Relaxed crystal structures

TlAg2GaTe4 (I-4), relaxed in HSE06+D3:
{"group": "I-4", "cell": {"a": 6.35, "c": 12.373}, "sites": [["Tl", "2a", 0, 0, 0], ["Ag", "2b", 0, 0, 0.5], ["Ag", "2c", 0, 0.5, 0.25], ["Ga", "2d", 0, 0.5, 0.75], ["Te", "8g", 0.234, 0.254, 0.632]]}

Cu2ZnSnS4 (I-4), relaxed in HSE06+D3:
{"group": "I-4", "cell": {"a": 5.372, "c": 10.727}, "sites": [["Cu", "2a", 0, 0, 0], ["Cu", "2c", 0, 0.5, 0.25], ["Zn", "2b", 0, 0, 0.5], ["Sn", "2d", 0, 0.5, 0.75], ["S", "8g", 0.244, 0.2604, 0.3784]]}

Cu2ZnSnS4 (I-4), relaxed in HSEsol:
{"group": "I-4", "cell": {"a": 5.384, "c": 10.753}, "sites": [["Cu", "2a", 0, 0, 0], ["Cu", "2c", 0, 0.5, 0.25], ["Zn", "2b", 0, 0, 0.5], ["Sn", "2d", 0, 0.5, 0.75], ["S", "8g", 0.244, 0.2608, 0.3784]]}

Cu3SnS4 (I-42m), relaxed in HSE06+D3:
{"group": "I-42m", "cell": {"a": 5.28, "c": 10.697}, "sites": [["Sn", "2a", 0, 0, 0], ["Cu", "2b", 0, 0, 0.5], ["Cu", "4d", 0, 0.5, 0.25], ["S", "8i", 0.2614, 0.2614, 0.1306]]}
